Relaxed point defects in Y2ErCuO6 (P1)

Each is one defect in a periodic cell, named by the atoms that it adds and removes. Nearby atoms may have rearranged, and its site needn't be the most stable one. Unless it was free, the lattice is the bulk crystal's, which may come from another functional.

One O vacancy (Cu8Er8O47Y16, net moment 2 μB), relaxed in r2SCAN:
79
Lattice="-5.5346 -5.1931 -6.6179 5.8223 -5.5564 6.6276 3.2016 -16.6683 19.8939" pbc="T T T"
O -3.343 -6.889 -2.597
Er -1.533 -8.232 -1.757
Er -1.742 -2.888 -1.786
O -1.648 -6.809 -0.165
Y -0.188 -0.232 -0.224
Y -3.319 -10.73 0.016
O -1.49 -9.441 0.146
O -1.579 -4.061 0.129
Y -1.57 -7.939 1.791
O 0.294 -11.827 1.93
O -3.229 -11.785 2.016
O 0.175 -6.41 1.966
O 0.275 -9.244 2.586
O 0.093 -3.846 2.651
Cu -0.428 -10.847 3.307
Cu 2.99 -5.426 3.324
O -1.082 -12.453 4.028
O 2.305 -7.035 4.046
O 2.346 -9.849 4.602
O 2.222 -4.421 4.642
O -1.177 -9.847 4.666
Er -2.879 -13.758 4.873
Er 0.682 -13.725 4.856
Er 0.524 -8.394 4.866
O 0.591 -12.279 6.477
O 3.889 -7.038 6.463
O 0.449 -6.918 6.467
Y 2.407 -10.977 6.632
Y -0.979 -16.233 6.767
O 0.788 -14.873 6.798
O 0.677 -9.535 6.758
Y 0.703 -13.436 8.454
Y 4.096 -8.166 8.455
O 2.438 -12.053 8.628
O -0.947 -17.432 8.737
O -1.109 -14.818 9.184
O 2.493 -14.764 9.234
O 2.344 -9.319 9.258
Cu 1.838 -16.338 9.955
Cu 1.64 -10.966 10.011
Cu 5.242 -11.011 9.964
O 4.611 -12.653 10.643
O 1.216 -17.872 10.789
O 1.025 -12.594 10.939
Er -0.613 -19.139 11.186
O 1.021 -15.326 11.23
O 4.487 -10.018 11.314
Er 2.818 -13.944 11.456
O -0.684 -18.212 13.139
O 2.922 -17.888 13.142
Y 1.102 -16.596 13.102
O 2.881 -12.53 13.119
O 2.997 -20.515 13.417
Y 4.662 -16.44 13.413
O 2.786 -15.138 13.363
Y 2.808 -13.713 15.032
Y 6.436 -13.659 15.005
Y 2.922 -19.05 15.065
O 1.281 -22.966 15.201
O 1.105 -17.528 15.24
O 4.69 -17.688 15.318
O 4.622 -14.949 15.69
O 1.056 -20.363 15.753
Cu 0.476 -21.968 16.527
Cu 4.045 -21.92 16.577
Cu 3.965 -16.563 16.654
O 3.363 -23.461 17.381
O 3.178 -18.168 17.548
O 3.272 -20.895 17.853
O 6.595 -15.387 18.048
Er 5.034 -19.452 18.114
O 3.326 -15.402 18.064
Y 6.931 -16.87 19.681
Y 3.335 -22.144 19.759
O 4.978 -17.97 19.763
O 5.122 -20.724 19.991
Y 5.048 -19.246 21.682
Y 5.161 -24.514 21.851
O 6.88 -20.513 22.543
